Relaxed surfaces of ZrIrAs (Pnma)

Miller indices refer to the conventional cell with roughly a = 6.7 Å, b = 4.0 Å, c = 7.6 Å. A slab's termination, or an adsorbate's site, needn't be the most stable one. Unless it was free, the lattice is the bulk crystal's, which may come from another functional.

A (210) slab (20 As, 20 Ir and 20 Zr atoms), relaxed in r2SCAN:
60
Lattice="7.5671 0 0 0 10.3481 0 0 0 26.536" pbc="T T F"
As 6.578 2.773 7.366
As 4.773 7.947 7.366
Zr 6.036 0.128 7.744
Zr 5.314 5.302 7.744
As 2.778 4.286 7.886
As 1.006 9.46 7.886
Ir 4.188 2.332 8.395
Ir 7.162 7.506 8.395
Ir 0.448 4.589 8.483
Ir 3.336 9.763 8.483
Zr 1.491 1.803 8.668
Zr 2.293 6.978 8.668
Ir 4.186 4.927 10.087
Ir 7.164 10.101 10.087
As 4.739 0.491 10.15
Zr 6.136 2.858 10.236
As 6.612 5.665 10.15
Zr 5.215 8.032 10.236
Ir 3.187 2.41 10.976
Ir 0.596 7.584 10.976
Zr 1.411 4.452 11.052
Zr 2.372 9.626 11.052
As 0.849 1.597 11.33
As 2.935 6.771 11.33
As 4.656 3.445 12.673
As 6.695 8.619 12.673
Zr 5.207 0.642 12.784
Zr 6.143 5.816 12.784
Ir 7.062 2.82 12.983
Ir 4.288 7.994 12.983
Ir 0.505 0.216 13.553
Ir 3.279 5.39 13.553
Zr 2.36 2.393 13.752
Zr 1.424 7.567 13.752
As 0.872 4.764 13.863
As 2.911 9.938 13.863
As 6.718 1.439 15.206
As 4.632 6.613 15.206
Zr 5.195 3.758 15.484
Zr 6.156 8.932 15.484
Ir 4.38 0.626 15.56
Ir 6.971 5.8 15.56
Zr 1.431 0.177 16.3
Zr 2.352 5.351 16.3
As 2.828 2.544 16.386
Ir 0.403 3.282 16.449
As 0.956 7.718 16.386
Ir 3.381 8.457 16.449
Zr 6.077 1.232 17.868
Zr 5.274 6.406 17.868
Ir 3.379 0.704 18.141
Ir 4.231 3.621 18.054
Ir 0.405 5.878 18.141
Ir 7.119 8.795 18.054
As 6.561 3.923 18.65
As 4.789 9.097 18.65
Zr 1.531 2.907 18.792
Zr 2.253 8.081 18.792
As 0.989 0.262 19.17
As 2.794 5.436 19.17

A (112) slab (20 As, 20 Ir and 20 Zr atoms), relaxed in r2SCAN:
60
Lattice="7.7439 0 0 -3.6878 10.1798 0 0 0 26.4504" pbc="T T F"
As 3.655 1.863 7.101
As 2.256 5.125 7.466
As -0.825 7.704 7.482
Ir 0.731 9.817 7.806
Zr 4.338 6.772 7.974
Zr 6.382 1.73 8.153
Ir 1.705 2.762 8.261
Ir 4.539 3.785 8.411
Zr -0.413 5.077 8.493
As 3.177 9.189 8.469
Zr -1.897 10.178 8.549
Ir 1.488 7.232 8.675
Ir -1.127 7.474 10.017
As 0.135 2.887 10.148
As 5.051 5.537 10.173
Zr 2.374 4.688 10.317
Zr 0.834 9.725 10.378
Ir 7.137 0.472 10.554
Ir 2.511 1.747 10.716
Zr 5.108 2.793 10.915
Zr 3.666 7.821 10.964
As 1.088 6.987 11.204
Ir -0.485 5.014 11.336
As -1.81 9.565 11.305
Ir 4.553 5.168 12.531
As 5.814 0.651 12.666
As 2.957 3.265 12.674
Zr 0.375 2.379 12.865
Zr -1.183 7.404 12.978
Ir 1.732 8.375 13.227
Ir -3.392 9.707 13.224
Zr 3.211 0.498 13.473
Zr 1.653 5.523 13.586
As -0.929 4.637 13.776
As 3.958 7.251 13.784
Ir 5.219 2.735 13.92
Ir 2.513 2.888 15.114
As 0.15 8.517 15.146
As 0.94 0.915 15.246
Zr 6.106 0.081 15.486
Zr 4.664 5.109 15.535
Ir -0.483 6.155 15.734
Ir 2.635 7.43 15.896
Zr -0.346 3.215 16.134
Zr -2.494 8.357 16.072
As 4.721 2.365 16.277
As 1.893 5.015 16.302
Ir 3.155 0.429 16.434
Ir 0.54 0.671 17.776
Zr 0.237 7.904 17.902
Zr 2.441 2.825 17.957
Ir 5.233 4.118 18.039
As 2.907 8.894 17.982
Ir 0.323 5.14 18.189
Zr 3.39 6.172 18.297
Zr 5.434 1.13 18.477
Ir -2.391 8.265 18.644
As 2.853 0.199 18.969
As -0.228 2.778 18.984
As -1.627 6.039 19.35
